Relaxed point defects in TlPt3O4 (Fm-3m)

Each is one defect in a periodic cell, named by the atoms that it adds and removes. Nearby atoms may have rearranged, and its site needn't be the most stable one. Unless it was free, the lattice is the bulk crystal's, which may come from another functional.

One interstitial Tl atom (O32Pt24Tl9, charge +3), loosely relaxed in r2SCAN:
65
Lattice="0 9.6859 0 -9.6859 0 0 0 0 9.6859" pbc="T T T"
O -6.258 3.429 1.326
O -3.454 3.434 1.325
O -6.253 6.233 1.325
O -3.453 6.234 1.323
O -8.33 1.357 1.357
O -1.378 1.36 1.352
O -8.327 8.309 1.352
O -1.379 8.309 1.355
Pt -4.855 2.369 2.368
Pt -0.01 2.41 2.393
Pt -7.318 4.831 2.368
Pt -2.386 4.834 2.363
Pt -4.853 7.301 2.362
Pt -0.008 7.255 2.389
Pt -7.277 9.677 2.393
Pt -2.433 9.679 2.388
O -6.236 1.363 3.441
O -3.472 1.365 3.437
O -8.324 3.45 3.441
O -1.384 3.452 3.436
O -8.322 6.214 3.437
O -1.383 6.214 3.436
O -6.234 8.303 3.436
O -3.473 8.304 3.436
Tl -4.853 4.836 3.516
Pt -7.276 2.41 4.82
Pt -2.432 2.411 4.817
Tl -0.011 4.832 4.817
Pt -7.276 7.255 4.817
Pt -2.434 7.253 4.813
Tl -4.854 9.675 4.817
Tl -0.014 9.673 4.821
Tl -4.856 4.829 6.12
O -6.236 1.361 6.197
O -3.474 1.362 6.197
O -8.326 3.451 6.197
O -1.386 3.451 6.196
O -8.325 6.213 6.197
O -1.384 6.215 6.192
O -6.236 8.3 6.196
O -3.472 8.302 6.192
Pt -0.014 2.41 7.245
Pt -0.012 7.255 7.241
Pt -7.277 9.672 7.245
Pt -2.432 9.674 7.241
Pt -4.856 2.363 7.272
Pt -7.323 4.831 7.271
Pt -2.391 4.834 7.265
Pt -4.853 7.295 7.265
O -8.33 1.357 8.279
O -1.382 1.357 8.282
O -6.256 3.43 8.31
O -3.455 3.432 8.309
O -6.255 6.231 8.309
O -3.451 6.236 8.308
O -8.33 8.304 8.282
O -1.379 8.308 8.277
Pt -7.297 2.389 9.661
Pt -2.414 2.391 9.66
Tl -4.854 4.832 9.66
Tl -0.013 4.827 9.663
Pt -7.296 7.273 9.66
Pt -2.411 7.276 9.659
Tl -4.861 9.674 9.664
Tl -0.012 9.675 9.66

One interstitial Tl atom (O32Pt24Tl9, charge -3), loosely relaxed in r2SCAN:
65
Lattice="0 9.6859 0 -9.6859 0 0 0 0 9.6859" pbc="T T T"
Tl -0.083 0.04 0.089
Tl -0.009 4.932 0.169
O -1.29 1.622 1.227
O -1.281 8.138 1.226
O -6.282 3.531 1.316
O -6.282 6.219 1.32
O -3.49 6.221 1.344
O -8.302 1.441 1.38
O -3.495 3.535 1.351
O -8.299 8.319 1.386
Tl -3.171 0.043 1.666
Pt -7.274 0.037 2.405
Pt -9.67 2.52 2.397
Pt -4.917 2.55 2.435
Pt -7.291 4.882 2.42
Pt -2.439 4.878 2.401
Pt -9.671 7.241 2.404
Pt -4.921 7.202 2.433
O -6.257 1.436 3.446
O -6.262 8.319 3.445
O -8.292 3.515 3.509
O -1.383 3.532 3.455
O -8.296 6.25 3.514
O -1.386 6.225 3.455
O -3.612 8.147 3.547
Pt -1.247 0.014 3.564
O -3.616 1.61 3.561
Tl -4.76 0.032 4.76
Tl -4.676 4.833 4.83
Tl -9.68 4.878 4.848
Pt -7.253 2.462 4.851
Pt -2.439 2.513 4.852
Pt -2.445 7.241 4.852
Pt -7.253 7.296 4.856
Tl -9.176 0.041 5.346
O -6.199 1.387 6.195
O -3.456 1.434 6.223
O -8.289 3.495 6.237
O -1.328 3.503 6.226
O -1.334 6.243 6.231
O -8.292 6.261 6.239
O -3.464 8.318 6.22
O -6.202 8.369 6.196
Pt -2.435 0.033 7.248
Pt -4.858 2.458 7.226
Pt -2.423 4.873 7.229
Pt -4.862 7.297 7.23
Pt -7.251 0.036 7.28
Pt -9.673 2.461 7.274
Pt -7.271 4.878 7.26
Pt -9.677 7.295 7.275
O -3.523 3.538 8.239
O -3.524 6.224 8.238
O -8.334 1.389 8.328
O -1.399 1.437 8.262
O -6.247 3.485 8.274
O -6.251 6.27 8.277
O -1.395 8.323 8.268
O -8.333 8.368 8.33
Tl -5.276 0.032 9.265
Pt -2.405 2.561 9.603
Tl -4.876 4.878 9.649
Pt -2.408 7.206 9.606
Pt -7.296 2.461 9.665
Pt -7.299 7.296 9.669

One interstitial Tl atom (O32Pt24Tl9, charge +2, atomic moments summing to 0.9 μB), loosely relaxed in r2SCAN:
65
Lattice="0 9.6859 0 -9.6859 0 0 0 0 9.6859" pbc="T T T"
O -6.265 3.422 1.318
O -3.448 3.426 1.322
O -6.261 6.239 1.322
O -3.449 6.238 1.328
O -8.333 1.354 1.355
O -1.377 1.355 1.355
O -8.332 8.309 1.355
O -1.377 8.31 1.36
Pt -4.856 2.349 2.35
Pt -7.338 4.831 2.349
Pt -0.012 2.401 2.397
Pt -2.378 4.832 2.359
Pt -4.855 7.309 2.359
Pt -0.011 7.262 2.398
Pt -7.286 9.674 2.398
Pt -2.425 9.676 2.398
O -6.238 1.357 3.436
O -3.471 1.362 3.435
O -8.329 3.449 3.436
O -1.381 3.45 3.437
O -8.325 6.215 3.435
O -1.383 6.214 3.44
O -6.237 8.305 3.437
O -3.473 8.303 3.44
Tl -4.868 4.819 3.508
Pt -7.272 2.415 4.814
Pt -2.437 2.415 4.817
Tl -0.012 4.832 4.817
Pt -2.437 7.25 4.819
Pt -7.272 7.25 4.817
Tl -4.854 9.675 4.817
Tl -0.012 9.676 4.819
Tl -4.842 4.845 6.128
O -6.236 1.361 6.194
O -3.472 1.359 6.196
O -1.384 3.449 6.198
O -8.326 3.451 6.194
O -8.328 6.215 6.196
O -1.38 6.216 6.198
O -6.237 8.303 6.198
O -3.471 8.307 6.198
Pt -0.012 2.403 7.235
Pt -0.011 7.263 7.236
Pt -7.284 9.675 7.235
Pt -2.424 9.676 7.236
Pt -4.854 2.355 7.275
Pt -7.332 4.833 7.275
Pt -2.372 4.834 7.284
Pt -4.853 7.315 7.284
O -8.332 1.355 8.274
O -1.377 1.355 8.279
O -6.26 3.427 8.306
O -3.448 3.426 8.312
O -6.261 6.238 8.312
O -3.444 6.242 8.316
O -8.331 8.309 8.279
O -1.376 8.31 8.279
Pt -7.3 2.387 9.655
Pt -2.411 2.388 9.66
Tl -4.855 4.832 9.66
Tl -0.011 4.833 9.661
Pt -7.298 7.276 9.66
Pt -2.409 7.278 9.665
Tl -4.854 9.675 9.661
Tl -0.012 9.675 9.66

One interstitial Tl atom (O32Pt24Tl9, charge -2, atomic moments summing to 0.8 μB), loosely relaxed in r2SCAN:
65
Lattice="0 9.6859 0 -9.6859 0 0 0 0 9.6859" pbc="T T T"
Tl -0.069 0.037 0.069
Tl -0.022 4.922 0.099
O -1.291 1.592 1.238
O -1.276 8.162 1.234
O -6.279 3.528 1.325
O -6.278 6.222 1.328
O -3.489 6.222 1.349
O -8.306 1.43 1.384
O -3.492 3.535 1.352
O -8.297 8.325 1.383
Tl -3.204 0.037 1.635
Pt -7.268 0.035 2.408
Pt -9.679 2.495 2.407
Pt -4.911 2.545 2.437
Pt -7.298 4.877 2.417
Pt -2.434 4.879 2.398
Pt -4.913 7.206 2.436
Pt -9.669 7.251 2.399
O -6.252 1.436 3.45
O -6.252 8.319 3.448
O -8.302 3.505 3.506
O -1.388 3.526 3.456
O -1.384 6.232 3.453
O -8.301 6.251 3.51
O -3.603 8.167 3.549
Pt -1.282 0.034 3.56
O -3.607 1.596 3.564
Tl -4.772 0.035 4.772
Tl -4.742 4.832 4.822
Tl -9.681 4.878 4.846
Pt -2.432 7.264 4.848
Pt -7.251 2.463 4.852
Pt -2.438 2.502 4.856
Pt -7.25 7.291 4.852
Tl -9.178 0.034 5.34
O -6.2 1.393 6.198
O -3.458 1.431 6.229
O -8.29 3.499 6.235
O -1.331 3.506 6.225
O -8.291 6.259 6.237
O -1.334 6.252 6.225
O -3.457 8.328 6.221
O -6.201 8.364 6.196
Pt -4.855 2.459 7.238
Pt -2.42 4.879 7.231
Pt -4.854 7.297 7.231
Pt -7.254 0.036 7.272
Pt -2.429 0.036 7.255
Pt -9.674 2.463 7.273
Pt -7.267 4.879 7.262
Pt -9.674 7.291 7.278
O -3.512 3.535 8.247
O -3.513 6.229 8.247
O -8.331 1.393 8.325
O -1.393 1.439 8.274
O -6.245 3.487 8.284
O -6.242 6.27 8.28
O -1.39 8.322 8.275
O -8.328 8.364 8.326
Tl -5.285 0.031 9.25
Pt -2.402 2.554 9.613
Pt -2.398 7.208 9.616
Pt -7.294 2.459 9.672
Tl -4.873 4.879 9.652
Pt -7.292 7.294 9.671

One interstitial Pt atom (O32Pt25Tl8, charge +2), loosely relaxed in r2SCAN:
65
Lattice="0 9.6859 0 -9.6859 0 0 0 0 9.6859" pbc="T T T"
O -6.266 3.421 1.348
O -3.441 3.424 1.339
O -6.263 6.247 1.339
O -3.444 6.243 1.331
O -8.327 1.36 1.373
O -1.376 1.362 1.373
O -8.325 8.311 1.372
O -1.383 8.304 1.367
Pt -4.85 2.388 2.4
Pt -0.006 2.423 2.404
Pt -7.303 4.837 2.397
Pt -2.39 4.833 2.379
Pt -0.009 7.245 2.399
Pt -4.854 7.297 2.379
Pt -7.264 9.681 2.405
Pt -2.44 9.678 2.401
Pt -4.839 4.847 3.223
O -6.227 1.372 3.462
O -3.473 1.37 3.459
O -8.315 3.46 3.462
O -1.386 3.458 3.457
O -8.318 6.214 3.458
O -1.386 6.208 3.453
O -6.229 8.301 3.457
O -3.479 8.301 3.453
Pt -7.277 2.41 4.839
Pt -2.427 2.407 4.834
Tl -0.012 4.833 4.848
Pt -7.28 7.26 4.834
Pt -2.428 7.259 4.827
Tl -4.854 9.675 4.848
Tl -0.016 9.67 4.879
Tl -4.896 4.789 5.785
O -6.236 1.364 6.217
O -3.473 1.365 6.214
O -1.385 3.448 6.213
O -8.322 3.451 6.217
O -8.321 6.214 6.214
O -1.388 6.214 6.207
O -6.239 8.302 6.213
O -3.473 8.298 6.207
Pt -0.013 7.26 7.247
Pt -2.426 9.673 7.246
Pt -4.854 2.375 7.291
Pt -0.011 2.404 7.253
Pt -7.314 4.832 7.293
Pt -2.406 4.83 7.273
Pt -4.857 7.282 7.275
Pt -7.283 9.676 7.253
O -8.328 1.359 8.295
O -1.381 1.354 8.292
O -6.252 3.434 8.325
O -3.457 3.433 8.319
O -6.254 6.229 8.318
O -3.459 6.228 8.307
O -8.333 8.306 8.292
O -1.378 8.308 8.288
Tl -0.046 4.842 9.479
Tl -4.844 9.643 9.482
Pt -7.296 2.393 9.678
Pt -2.41 2.392 9.672
Tl -4.855 4.832 9.665
Pt -7.297 7.275 9.672
Pt -2.413 7.275 9.662
Tl -0.011 9.676 9.676

One interstitial Pt atom (O32Pt25Tl8, charge +4), loosely relaxed in r2SCAN:
65
Lattice="0 9.6859 0 -9.6859 0 0 0 0 9.6859" pbc="T T T"
O -6.253 3.433 1.339
O -3.435 3.438 1.335
O -6.248 6.252 1.335
O -3.434 6.252 1.331
O -8.311 1.374 1.355
O -1.37 1.375 1.355
O -8.311 8.316 1.355
O -1.375 8.311 1.354
Pt -7.255 0.003 2.391
Pt -2.43 0.002 2.385
Pt -9.682 2.435 2.386
Pt -4.842 2.395 2.398
Pt -7.284 4.845 2.405
Pt -2.395 4.844 2.394
Pt -9.685 7.255 2.386
Pt -4.842 7.284 2.401
Pt -4.843 4.845 3.235
O -3.463 1.377 3.449
O -1.375 3.467 3.448
O -8.309 6.222 3.449
O -1.377 6.22 3.444
O -6.218 8.311 3.448
O -3.465 8.309 3.444
O -6.22 1.377 3.452
O -8.308 3.465 3.451
Tl -4.843 -0.001 4.832
Pt -7.257 2.429 4.823
Pt -2.431 2.43 4.821
Tl 0 4.843 4.832
Pt -7.261 7.259 4.82
Pt -2.427 7.259 4.814
Tl -0.009 9.682 4.874
Tl -4.854 4.836 5.796
O -6.224 1.383 6.197
O -3.468 1.38 6.197
O -8.303 3.461 6.197
O -1.38 3.462 6.196
O -8.305 6.217 6.197
O -1.38 6.226 6.191
O -6.224 8.306 6.196
O -3.46 8.305 6.191
Pt -7.258 -0.001 7.248
Pt -4.847 2.424 7.238
Pt -7.262 4.839 7.239
Pt -2.424 4.843 7.231
Pt -4.843 7.262 7.232
Pt 0 7.259 7.243
Pt -2.428 9.685 7.245
Pt -0.001 2.43 7.251
O -8.31 1.376 8.272
O -1.375 1.37 8.28
O -6.232 3.453 8.302
O -3.454 3.451 8.299
O -6.235 6.231 8.299
O -3.45 6.236 8.293
O -8.316 8.311 8.28
O -1.371 8.314 8.275
Tl -0.022 4.849 9.547
Tl -4.837 9.663 9.548
Tl -4.841 4.845 9.65
Tl 0 0 9.659
Pt -7.282 2.406 9.657
Pt -2.405 2.408 9.659
Pt -7.282 7.278 9.659
Pt -2.403 7.282 9.654

One interstitial Pt atom (O32Pt25Tl8, charge -2), loosely relaxed in r2SCAN:
65
Lattice="0 9.6859 0 -9.6859 0 0 0 0 9.6859" pbc="T T T"
Tl -4.81 0.079 0.108
Tl -9.608 4.873 0.108
O -6.272 3.414 1.339
O -3.426 3.421 1.319
O -6.265 6.26 1.319
O -3.428 6.259 1.293
O -1.374 8.312 1.347
O -8.322 1.364 1.355
O -1.363 1.37 1.353
O -8.316 8.324 1.354
Pt -2.365 4.84 2.324
Pt -4.846 7.32 2.325
Pt -4.849 2.374 2.361
Pt -0.001 2.404 2.404
Pt -7.313 4.838 2.359
Pt -0.002 7.277 2.39
Pt -7.281 9.685 2.403
Pt -2.403 9.684 2.395
O -6.233 1.373 3.438
O -3.452 1.376 3.418
O -8.313 3.454 3.438
O -1.377 3.462 3.422
Pt -4.798 4.887 3.412
O -8.31 6.234 3.418
O -1.376 6.223 3.41
O -6.224 8.309 3.423
O -3.463 8.309 3.41
Tl -9.663 0.022 4.835
Pt -7.27 2.416 4.814
Pt -2.426 2.421 4.805
Tl -0.012 4.844 4.806
Pt -7.264 7.259 4.806
Pt -2.428 7.258 4.791
Tl -4.842 9.674 4.806
Tl -4.893 4.797 5.896
O -6.228 1.366 6.193
O -3.464 1.365 6.188
O -8.32 3.459 6.193
O -1.386 3.451 6.195
O -8.322 6.222 6.188
O -1.38 6.231 6.182
O -6.235 8.301 6.196
O -3.456 8.306 6.182
Pt -0.007 2.409 7.219
Pt -0.005 7.27 7.218
Pt -7.274 9.679 7.223
Pt -2.413 9.682 7.215
Pt -4.845 2.359 7.28
Pt -7.329 4.841 7.282
Pt -2.381 4.841 7.266
Pt -4.845 7.308 7.268
O -8.314 1.372 8.25
O -1.369 1.365 8.26
O -6.254 3.433 8.302
O -3.437 3.428 8.298
O -6.259 6.25 8.299
O -3.427 6.259 8.273
O -8.322 8.317 8.26
O -1.361 8.326 8.251
Tl -9.685 0.002 9.649
Pt -2.394 2.4 9.648
Pt -7.288 7.291 9.648
Pt -2.396 7.288 9.633
Pt -7.29 2.398 9.653
Tl -4.848 4.838 9.668

One interstitial Pt atom (O32Pt25Tl8, charge -4), loosely relaxed in r2SCAN:
65
Lattice="0 9.6859 0 -9.6859 0 0 0 0 9.6859" pbc="T T T"
Pt -7.323 2.398 0.037
Pt -7.234 7.26 0.041
Tl -0.197 0.016 0.119
Tl -4.733 4.721 0.059
Tl -4.363 0.052 0.154
O -0.817 7.312 0.825
O -1.085 2.142 0.898
O -6.364 3.511 1.386
O -6.213 6.198 1.396
O -3.482 6.236 1.389
O -8.205 8.275 1.423
O -8.317 1.429 1.461
O -3.734 3.641 1.827
Pt -2.656 1.606 1.981
Pt -1.768 8.989 2.044
Pt -9.607 2.667 2.416
Pt -4.849 7.26 2.436
Pt -7.264 4.881 2.508
Pt -9.493 7.157 2.496
Pt -7.314 9.684 2.491
Pt -2.478 4.963 2.586
Pt -5.166 2.608 2.708
O -3.457 8.291 3.43
O -1.245 6.241 3.519
O -6.234 8.298 3.497
O -6.416 1.35 3.617
O -8.277 3.52 3.648
O -1.372 3.615 3.565
O -3.77 1.576 3.662
O -8.189 6.206 3.676
Tl -0.276 0.081 4.397
Pt -2.407 7.283 4.804
Tl -4.854 9.65 4.811
Pt -2.473 2.492 4.899
Tl -4.869 4.933 4.91
Pt -7.342 2.403 5.012
Tl -9.63 4.869 4.956
Pt -7.207 7.289 4.959
O -3.569 8.255 6.132
O -3.503 1.373 6.212
O -1.33 3.47 6.205
O -1.304 6.291 6.172
O -6.302 1.293 6.306
O -8.231 6.252 6.333
O -6.266 8.393 6.294
O -8.316 3.502 6.365
Pt -2.476 4.93 7.075
Pt -2.451 9.609 7.149
Pt -4.918 2.388 7.223
Pt -4.935 7.262 7.226
Pt -0.017 2.354 7.283
Pt -9.662 7.281 7.291
Pt -7.239 4.845 7.363
Pt -7.337 9.666 7.372
O -3.623 3.64 7.991
O -1.356 1.184 8.144
O -3.606 6.199 8.144
O -1.464 8.223 8.18
O -6.248 3.411 8.346
O -8.389 1.317 8.405
O -6.2 6.215 8.369
O -8.365 8.317 8.426
Pt -2.2 3.141 9.303
Pt -2.478 7.115 9.529
Tl -9.626 4.902 9.581

One interstitial Pt atom (O32Pt25Tl8, charge +3, atomic moments summing to 0.9 μB), loosely relaxed in r2SCAN:
65
Lattice="0 9.6859 0 -9.6859 0 0 0 0 9.6859" pbc="T T T"
O -6.265 3.423 1.348
O -3.444 3.426 1.341
O -6.261 6.243 1.342
O -3.446 6.241 1.336
O -8.326 1.362 1.368
O -1.379 1.364 1.368
O -8.324 8.309 1.368
O -1.385 8.303 1.364
Pt -4.852 2.385 2.402
Pt -0.008 2.421 2.403
Pt -7.303 4.835 2.403
Pt -2.398 4.832 2.391
Pt -0.01 7.246 2.398
Pt -4.854 7.288 2.393
Pt -7.266 9.68 2.402
Pt -2.44 9.678 2.4
Pt -4.849 4.838 3.23
O -6.229 1.369 3.462
O -3.474 1.368 3.459
O -8.318 3.458 3.462
O -1.386 3.457 3.458
O -8.319 6.214 3.459
O -1.387 6.207 3.453
O -6.23 8.301 3.458
O -3.48 8.301 3.454
Pt -7.276 2.411 4.836
Pt -2.429 2.408 4.832
Tl -0.012 4.833 4.846
Pt -7.277 7.256 4.832
Pt -2.427 7.26 4.825
Tl -4.854 9.675 4.846
Tl -0.015 9.669 4.888
Tl -4.877 4.81 5.798
O -6.235 1.368 6.212
O -3.476 1.368 6.21
O -1.388 3.45 6.21
O -8.319 3.453 6.212
O -8.319 6.211 6.21
O -1.39 6.214 6.203
O -6.238 8.299 6.21
O -3.473 8.297 6.203
Pt -4.856 2.392 7.272
Pt -0.011 2.414 7.26
Pt -7.295 4.832 7.273
Pt -2.417 4.831 7.261
Pt -4.856 7.27 7.261
Pt -0.012 7.25 7.254
Pt -7.271 9.676 7.261
Pt -2.435 9.674 7.253
O -8.325 1.362 8.29
O -1.383 1.357 8.291
O -6.248 3.439 8.317
O -3.461 3.437 8.312
O -6.25 6.226 8.313
O -3.46 6.227 8.304
O -8.33 8.304 8.292
O -1.38 8.306 8.287
Tl -0.04 4.838 9.521
Tl -4.847 9.647 9.522
Pt -7.293 2.393 9.672
Pt -2.415 2.393 9.669
Tl -4.854 4.833 9.657
Pt -7.296 7.271 9.67
Pt -2.413 7.272 9.663
Tl -0.011 9.676 9.672

One interstitial Pt atom (O32Pt25Tl8, charge +1, atomic moments summing to 0.9 μB), loosely relaxed in r2SCAN:
65
Lattice="0 9.6859 0 -9.6859 0 0 0 0 9.6859" pbc="T T T"
O -6.266 3.421 1.348
O -3.44 3.425 1.338
O -6.262 6.247 1.338
O -3.442 6.245 1.329
O -8.329 1.358 1.37
O -1.375 1.361 1.365
O -8.326 8.312 1.365
O -1.381 8.307 1.361
Pt -4.851 2.376 2.384
Pt -0.008 2.415 2.404
Pt -7.311 4.836 2.384
Pt -2.38 4.836 2.366
Pt -4.851 7.306 2.367
Pt -0.009 7.255 2.398
Pt -7.272 9.68 2.404
Pt -2.431 9.678 2.399
Pt -4.831 4.855 3.315
O -3.471 1.367 3.448
O -1.384 3.457 3.447
O -8.32 6.216 3.448
O -1.383 6.213 3.444
O -6.23 8.302 3.447
O -3.474 8.304 3.444
O -6.231 1.369 3.454
O -8.318 3.456 3.454
Pt -7.276 2.411 4.832
Pt -2.43 2.411 4.826
Tl -0.012 4.834 4.834
Pt -7.276 7.256 4.826
Pt -2.429 7.258 4.82
Tl -4.853 9.675 4.834
Tl -0.016 9.668 4.848
Tl -4.906 4.781 5.838
O -6.235 1.362 6.213
O -3.475 1.365 6.21
O -1.386 3.449 6.208
O -8.324 3.452 6.213
O -8.322 6.212 6.21
O -1.389 6.213 6.203
O -6.238 8.301 6.208
O -3.474 8.298 6.203
Pt -0.012 2.404 7.246
Pt -0.013 7.26 7.24
Pt -7.283 9.675 7.246
Pt -2.426 9.674 7.239
Pt -4.855 2.365 7.298
Pt -7.322 4.832 7.299
Pt -2.401 4.83 7.278
Pt -4.857 7.287 7.278
O -8.328 1.359 8.287
O -1.381 1.355 8.284
O -6.254 3.433 8.328
O -3.458 3.434 8.319
O -6.253 6.228 8.319
O -3.459 6.228 8.307
O -8.332 8.305 8.284
O -1.378 8.309 8.278
Tl -0.034 4.83 9.571
Tl -4.855 9.653 9.571
Pt -7.296 2.391 9.676
Pt -2.41 2.392 9.667
Tl -4.855 4.832 9.684
Pt -7.296 7.275 9.668
Pt -2.412 7.274 9.657
Tl -0.011 9.676 9.668

One interstitial Pt atom (O32Pt25Tl8, charge -1, atomic moments summing to 0.8 μB), relaxed in r2SCAN:
65
Lattice="0 9.6859 0 -9.6859 0 0 0 0 9.6859" pbc="T T T"
Tl -4.835 0.045 0.063
Tl -9.64 4.851 0.063
O -6.264 3.423 1.337
O -3.426 3.428 1.319
O -6.258 6.26 1.32
O -3.428 6.258 1.3
O -1.37 8.316 1.345
O -8.322 1.364 1.356
O -1.362 1.37 1.351
O -8.316 8.324 1.351
Pt -2.375 4.844 2.342
Pt -4.841 7.311 2.341
Pt -7.275 0.001 2.4
Pt -2.409 0.001 2.39
Pt -9.685 2.411 2.4
Pt -4.845 2.39 2.371
Pt -7.296 4.841 2.372
Pt -9.685 7.276 2.389
O -6.228 1.375 3.437
O -3.457 1.375 3.423
O -8.311 3.458 3.437
O -1.375 3.465 3.425
Pt -4.796 4.89 3.405
O -8.311 6.229 3.423
O -1.372 6.224 3.415
O -6.221 8.311 3.425
O -3.462 8.314 3.415
Tl -9.678 0.009 4.827
Pt -7.264 2.423 4.815
Pt -2.428 2.425 4.806
Tl -0.007 4.844 4.809
Pt -7.261 7.259 4.806
Pt -2.43 7.256 4.794
Tl -4.842 9.68 4.809
Tl -4.898 4.788 5.872
O -6.226 1.367 6.195
O -3.464 1.368 6.191
O -8.319 3.46 6.195
O -1.38 3.455 6.193
O -8.318 6.221 6.191
O -1.379 6.226 6.183
O -6.231 8.306 6.193
O -3.46 8.307 6.183
Pt -0.005 2.41 7.222
Pt -0.004 7.271 7.219
Pt -7.276 9.681 7.222
Pt -2.415 9.682 7.218
Pt -4.844 2.366 7.281
Pt -7.32 4.842 7.282
Pt -2.387 4.841 7.26
Pt -4.845 7.3 7.26
O -8.316 1.37 8.259
O -1.37 1.364 8.262
O -6.249 3.436 8.31
O -3.439 3.435 8.301
O -6.251 6.247 8.301
O -3.437 6.249 8.281
O -8.322 8.316 8.262
O -1.363 8.323 8.254
Tl 0.001 0.001 9.649
Pt -2.397 2.4 9.65
Pt -7.286 7.289 9.65
Pt -2.399 7.287 9.634
Pt -7.288 2.399 9.658
Tl -4.845 4.841 9.675

One interstitial Pt atom (O32Pt25Tl8, charge -3, atomic moments summing to 0.9 μB), loosely relaxed in r2SCAN:
65
Lattice="0 9.6859 0 -9.6859 0 0 0 0 9.6859" pbc="T T T"
Pt -7.323 2.399 0.022
Tl -4.862 4.81 0.024
Pt -7.254 7.287 0.038
Tl -0.154 9.647 0.14
Tl -4.376 0.023 0.227
O -0.81 7.283 0.824
O -1.048 2.004 0.931
O -6.357 3.525 1.353
O -6.232 6.226 1.394
O -3.493 6.222 1.362
O -8.293 1.418 1.454
O -8.208 8.277 1.453
O -3.661 3.635 1.654
Pt -1.772 8.921 2.025
Pt -2.597 1.522 2.073
Pt -9.586 2.648 2.411
Pt -4.847 7.269 2.428
Pt -7.267 0.008 2.478
Pt -7.264 4.883 2.495
Pt -2.462 4.946 2.526
Pt -9.495 7.144 2.52
Pt -5.113 2.623 2.615
O -3.451 8.271 3.443
O -1.365 3.613 3.548
O -1.273 6.223 3.527
O -6.214 8.302 3.505
O -6.364 1.393 3.575
O -8.269 3.527 3.627
O -3.767 1.629 3.676
O -8.177 6.193 3.68
Tl -0.283 0.057 4.388
Pt -2.418 7.272 4.829
Tl -4.839 9.673 4.813
Pt -2.477 2.53 4.917
Tl -4.871 4.924 4.895
Pt -7.316 2.416 4.977
Tl -9.645 4.872 4.953
Pt -7.21 7.302 4.955
O -3.51 1.411 6.23
O -1.333 3.492 6.24
O -1.335 6.276 6.211
O -3.545 8.275 6.163
O -6.288 1.319 6.29
O -8.309 3.494 6.335
O -8.26 6.271 6.319
O -6.26 8.415 6.28
Pt -2.491 4.917 7.143
Pt -4.926 2.416 7.242
Pt -4.94 7.289 7.229
Pt -2.466 9.654 7.181
Pt -0.002 2.37 7.272
Pt -7.273 4.863 7.342
Pt -9.682 7.298 7.291
Pt -7.333 0.002 7.356
O -3.619 3.612 8.101
O -1.376 1.269 8.167
O -3.638 6.2 8.17
O -1.461 8.264 8.203
O -6.278 3.435 8.329
O -6.248 6.253 8.337
O -8.393 1.32 8.398
O -8.368 8.34 8.409
Pt -2.239 2.892 9.334
Pt -2.484 7.127 9.529
Tl -9.624 4.863 9.601

One interstitial O atom (O33Pt24Tl8, charge +2), loosely relaxed in r2SCAN:
65
Lattice="0 9.6859 0 -9.6859 0 0 0 0 9.6859" pbc="T T T"
Pt -2.449 2.411 0.001
Pt -7.279 7.235 0.001
Pt -2.419 7.263 0.013
O -6.264 3.423 1.285
O -8.323 1.363 1.356
O -1.388 1.383 1.37
O -3.472 3.478 1.373
O -6.209 6.216 1.373
O -3.467 6.219 1.383
O -8.303 8.299 1.37
O -1.384 8.303 1.4
Pt -2.438 0.015 2.418
Pt -4.87 2.445 2.421
Pt -0.003 2.422 2.405
Pt -7.243 4.817 2.42
Pt -2.416 4.846 2.417
Pt -9.672 7.246 2.415
Pt -4.84 7.267 2.42
Pt -7.265 9.683 2.406
O -5.492 4.191 3.407
O -6.245 1.372 3.465
O -3.483 1.403 3.466
O -8.315 3.441 3.464
O -1.377 3.466 3.457
O -8.284 6.203 3.466
O -1.372 6.211 3.459
O -6.22 8.309 3.456
O -3.475 8.314 3.459
Pt -2.442 2.437 4.835
Tl -0.008 4.832 4.842
Pt -7.249 7.244 4.834
Pt -2.436 7.251 4.827
Tl -4.855 9.679 4.843
Tl -9.638 0.051 4.899
Pt -7.304 2.383 4.851
Tl -4.728 4.966 5.378
O -6.245 1.356 6.217
O -3.476 1.374 6.207
O -8.331 3.443 6.217
O -1.393 3.458 6.221
O -8.313 6.211 6.207
O -1.387 6.216 6.21
O -6.229 8.294 6.221
O -3.471 8.3 6.21
Pt -4.861 2.423 7.235
Pt -7.266 4.825 7.236
Pt -0.027 2.413 7.269
Pt -2.434 4.838 7.259
Pt -0.008 7.247 7.264
Pt -4.849 7.253 7.259
Pt -7.273 9.661 7.27
Pt -2.436 9.678 7.262
O -8.337 1.35 8.286
O -1.407 1.368 8.313
O -6.237 3.449 8.286
O -3.487 3.453 8.303
O -6.233 6.2 8.303
O -3.461 6.226 8.32
O -8.319 8.28 8.312
O -1.385 8.301 8.303
Pt -7.295 2.394 9.643
Tl -4.844 4.843 9.68
Tl -0.137 4.794 9.685
Tl -4.883 9.552 9.68
Tl -0.019 9.667 9.682
